Relaxed surfaces of ZrInAl (I41/amd)

Miller indices refer to the conventional cell with roughly a = 4.3 Å, c = 26.2 Å. A slab's termination, or an adsorbate's site, needn't be the most stable one. Unless it was free, the lattice is the bulk crystal's, which may come from another functional.

A (116) slab with In16Zr8 beyond the crystal's formula (Al12In28Zr20), relaxed in r2SCAN:
60
Lattice="6.0516 0 0 0 15.9012 0 0 0 25.2084" pbc="T T F"
In 0.821 4.148 7.165
In 5.23 12.098 7.165
In 3.858 4.094 7.254
In 2.193 12.045 7.254
In 5.364 1.462 7.372
In 2.345 6.861 7.383
In 0.687 9.413 7.372
In 3.706 14.812 7.383
Zr 5.354 6.717 7.664
Zr 0.698 14.668 7.664
Zr 2.286 1.591 7.866
Zr 3.765 9.542 7.866
Zr 2.291 4.897 10.02
Zr 3.76 12.847 10.02
Al 0.735 2.433 10.094
Al 3.811 2.428 10.09
In 5.321 5.062 10.105
In 3.755 7.684 10.147
Al 2.24 10.379 10.09
Al 5.317 10.384 10.094
In 0.731 13.013 10.105
In 2.296 15.635 10.147
Zr 0.759 7.912 10.224
Zr 5.293 15.863 10.224
Zr 5.309 3.176 12.461
Zr 0.743 11.126 12.461
Al 0.78 0.704 12.595
Al 3.805 0.693 12.614
In 2.285 3.343 12.601
In 0.741 6.004 12.607
Al 2.246 8.644 12.614
Al 5.272 8.654 12.595
In 3.767 11.293 12.601
In 5.311 13.955 12.607
Zr 3.768 6.172 12.747
Zr 2.283 14.122 12.747
Zr 2.267 1.435 14.985
Zr 3.784 9.386 14.985
In 5.322 1.663 15.061
In 3.757 4.285 15.103
Al 2.291 6.914 15.114
Al 5.266 6.919 15.118
In 0.729 9.614 15.061
In 2.295 12.236 15.103
Al 0.785 14.87 15.118
Al 3.76 14.865 15.114
Zr 0.735 4.45 15.188
Zr 5.317 12.401 15.188
Zr 0.739 7.756 17.343
Zr 5.312 15.706 17.343
Zr 3.724 2.63 17.545
Zr 2.328 10.581 17.545
In 0.68 2.486 17.826
In 3.713 7.885 17.837
In 5.371 10.437 17.826
In 2.338 15.836 17.837
In 2.205 5.2 18.044
In 5.219 5.253 17.955
In 0.833 13.204 17.955
In 3.847 13.15 18.044

A (116) slab with In12Zr6 beyond the crystal's formula (Al14In26Zr20), relaxed in r2SCAN:
60
Lattice="6.0516 0 0 0 15.9012 0 0 0 25.2084" pbc="T T F"
In 0.835 4.146 7.169
In 5.229 12.096 7.152
In 3.876 4.101 7.261
In 5.378 1.441 7.37
In 2.353 6.879 7.393
In 0.699 9.478 7.387
In 3.706 14.751 7.378
Al 2.181 12.032 7.551
Zr 5.368 6.742 7.668
Zr 0.726 14.623 7.673
Zr 2.307 1.579 7.855
Zr 3.741 9.593 7.885
Zr 2.298 4.902 10.02
Zr 3.745 12.836 10.013
Al 0.744 2.432 10.082
Al 3.822 2.43 10.08
In 5.326 5.069 10.104
In 3.759 7.693 10.143
Al 2.224 10.389 10.102
Al 5.315 10.383 10.112
In 0.72 13.003 10.118
In 2.302 15.636 10.14
Zr 0.765 7.915 10.234
Zr 5.299 15.856 10.214
Zr 5.311 3.174 12.459
Zr 0.749 11.124 12.475
Al 0.778 0.704 12.584
Al 3.804 0.694 12.603
In 2.287 3.344 12.596
In 0.739 6.003 12.612
Al 2.247 8.643 12.624
Al 5.273 8.653 12.606
In 3.773 11.293 12.604
In 5.304 13.955 12.604
Zr 3.766 6.174 12.749
Zr 2.277 14.125 12.733
Zr 2.261 1.433 14.975
Zr 3.779 9.393 14.994
In 5.318 1.654 15.065
In 3.751 4.278 15.105
Al 2.282 6.915 15.126
Al 5.255 6.918 15.128
In 0.724 9.612 15.068
In 2.306 12.245 15.091
Al 0.802 14.86 15.106
Al 3.762 14.866 15.097
Zr 0.728 4.445 15.188
Zr 5.332 12.413 15.196
Zr 5.336 15.656 17.323
Zr 0.719 7.769 17.354
Zr 3.709 2.606 17.541
Zr 2.299 10.625 17.535
Al 0.845 13.216 17.658
In 0.673 2.468 17.815
In 3.7 7.906 17.838
In 5.371 10.497 17.831
In 2.327 15.77 17.821
In 5.202 5.246 17.947
In 2.191 5.202 18.039
In 3.849 13.152 18.057

A (116) slab with In8Zr4 beyond the crystal's formula (Al16In24Zr20), relaxed in r2SCAN:
60
Lattice="6.0516 0 0 0 15.9012 0 0 0 25.2084" pbc="T T F"
In 0.831 4.145 7.161
In 5.22 12.096 7.161
In 5.368 1.506 7.385
In 2.351 6.821 7.387
In 0.684 9.456 7.385
In 3.7 14.772 7.387
Al 3.885 4.086 7.549
Al 2.167 12.036 7.549
Zr 5.339 6.695 7.674
Zr 0.713 14.645 7.674
Zr 2.33 1.629 7.875
Zr 3.721 9.58 7.875
Zr 2.315 4.892 10.011
Zr 3.737 12.842 10.011
Al 0.744 2.43 10.102
Al 3.839 2.438 10.093
In 5.34 5.059 10.115
In 3.754 7.697 10.138
Al 2.213 10.389 10.093
Al 5.307 10.38 10.102
In 0.712 13.01 10.115
In 2.298 15.647 10.138
Zr 0.759 7.908 10.225
Zr 5.293 15.858 10.225
Zr 5.305 3.173 12.474
Zr 0.746 11.123 12.474
Al 0.778 0.705 12.594
Al 3.804 0.692 12.614
In 2.281 3.344 12.598
In 0.745 6.004 12.611
Al 2.248 8.643 12.614
Al 5.274 8.655 12.594
In 3.771 11.294 12.598
In 5.307 13.954 12.611
Zr 3.772 6.175 12.734
Zr 2.279 14.125 12.734
Zr 2.267 1.44 14.983
Zr 3.785 9.39 14.983
In 5.323 1.651 15.07
In 3.738 4.288 15.093
Al 2.282 6.918 15.107
Al 5.239 6.909 15.115
In 0.728 9.601 15.07
In 2.314 12.239 15.093
Al 0.813 14.86 15.115
Al 3.77 14.868 15.107
Zr 0.711 4.456 15.197
Zr 5.341 12.406 15.197
Zr 0.695 7.718 17.334
Zr 5.356 15.669 17.334
Zr 3.739 2.653 17.535
Zr 2.313 10.603 17.535
Al 5.192 5.262 17.659
Al 0.859 13.212 17.659
In 0.674 2.526 17.821
In 3.709 7.842 17.824
In 5.377 10.477 17.821
In 2.342 15.792 17.824
In 2.195 5.202 18.048
In 3.857 13.153 18.048

A (116) slab with In16Zr4 beyond the crystal's formula (Al12In28Zr16), relaxed in r2SCAN:
56
Lattice="6.0516 0 0 0 15.9012 0 0 0 24.9502" pbc="T T F"
In 3.898 4.214 7.159
In 0.773 4.402 7.215
In 2.154 12.165 7.159
In 5.279 12.353 7.215
In 5.392 1.509 7.325
In 0.66 9.459 7.325
In 2.574 6.946 7.38
In 3.478 14.896 7.38
Zr 2.31 1.722 7.756
Zr 3.742 9.672 7.756
Zr 2.281 4.87 9.918
In 5.314 5.133 9.898
Zr 3.77 12.821 9.918
In 0.737 13.084 9.898
Al 0.732 2.414 10.008
Al 3.859 2.461 9.99
In 3.803 7.706 9.981
Al 2.192 10.412 9.99
Al 5.319 10.364 10.008
In 2.248 15.657 9.981
Zr 0.787 7.914 10.104
Zr 5.264 15.865 10.104
Zr 5.3 3.175 12.365
Zr 0.752 11.126 12.365
Al 0.717 0.685 12.47
Al 3.742 0.712 12.48
In 2.279 3.336 12.491
In 0.747 6.011 12.459
Al 5.335 8.635 12.47
Al 2.309 8.663 12.48
In 3.773 11.287 12.491
In 5.304 13.962 12.459
Zr 3.778 6.172 12.585
Zr 2.274 14.123 12.585
Zr 2.238 1.433 14.846
Zr 3.813 9.384 14.846
Al 2.293 6.934 14.942
Al 3.758 14.884 14.942
In 5.274 1.641 14.969
Zr 0.744 4.477 15.032
Al 5.218 6.886 14.961
In 0.777 9.592 14.969
Zr 5.307 12.428 15.032
Al 0.833 14.836 14.961
In 3.763 4.214 15.052
In 2.289 12.165 15.052
Zr 0.716 7.626 17.194
Zr 5.335 15.576 17.194
In 0.452 2.402 17.57
In 3.685 7.839 17.625
In 5.6 10.352 17.57
In 2.366 15.789 17.625
In 2.253 4.945 17.735
In 3.798 12.896 17.735
In 5.18 5.133 17.791
In 0.872 13.084 17.791

A (116) slab with Al4In8 beyond the crystal's formula (Al20In24Zr16), relaxed in r2SCAN:
60
Lattice="6.0516 0 0 0 15.9012 0 0 0 25.2084" pbc="T T F"
In 5.293 6.654 7.155
In 0.758 14.605 7.155
In 5.279 1.691 7.361
In 0.773 9.642 7.361
In 2.291 6.829 7.546
In 3.76 14.78 7.546
Al 0.843 4.189 7.585
Al 5.209 12.139 7.585
Al 3.667 4.118 7.67
Al 2.384 12.069 7.67
Zr 2.227 1.615 7.85
Zr 3.825 9.566 7.85
In 5.3 5.099 10.031
In 0.752 13.05 10.031
Al 0.706 2.421 10.099
Al 3.774 2.434 10.098
Zr 2.259 4.884 10.115
Al 2.278 10.385 10.098
Al 5.345 10.371 10.099
Zr 3.793 12.835 10.115
In 3.791 7.714 10.156
Zr 0.79 7.925 10.198
In 2.261 15.664 10.156
Zr 5.262 15.876 10.198
Zr 5.281 3.168 12.457
Zr 0.77 11.119 12.457
Al 0.718 0.695 12.591
Al 3.744 0.702 12.617
In 2.269 3.312 12.631
In 0.757 6.036 12.577
Al 5.334 8.645 12.591
Al 2.308 8.653 12.617
In 3.783 11.262 12.631
In 5.295 13.986 12.577
Zr 3.796 6.179 12.752
Zr 2.256 14.13 12.752
Zr 2.236 1.422 15.01
Zr 3.816 9.373 15.01
In 5.287 1.634 15.052
Zr 0.767 4.463 15.093
Al 2.319 6.927 15.11
Al 5.304 6.913 15.11
In 0.765 9.584 15.052
Zr 5.284 12.414 15.093
Al 0.748 14.863 15.11
Al 3.732 14.877 15.11
In 3.777 4.248 15.177
In 2.274 12.199 15.177
Zr 0.799 7.732 17.359
Zr 5.252 15.683 17.359
Al 5.41 5.229 17.539
Al 0.641 13.18 17.539
Al 2.183 5.159 17.623
Al 3.868 13.109 17.623
In 0.734 2.518 17.662
In 5.317 10.469 17.662
In 3.799 7.656 17.847
In 2.253 15.607 17.847
In 3.784 2.693 18.053
In 2.268 10.644 18.053
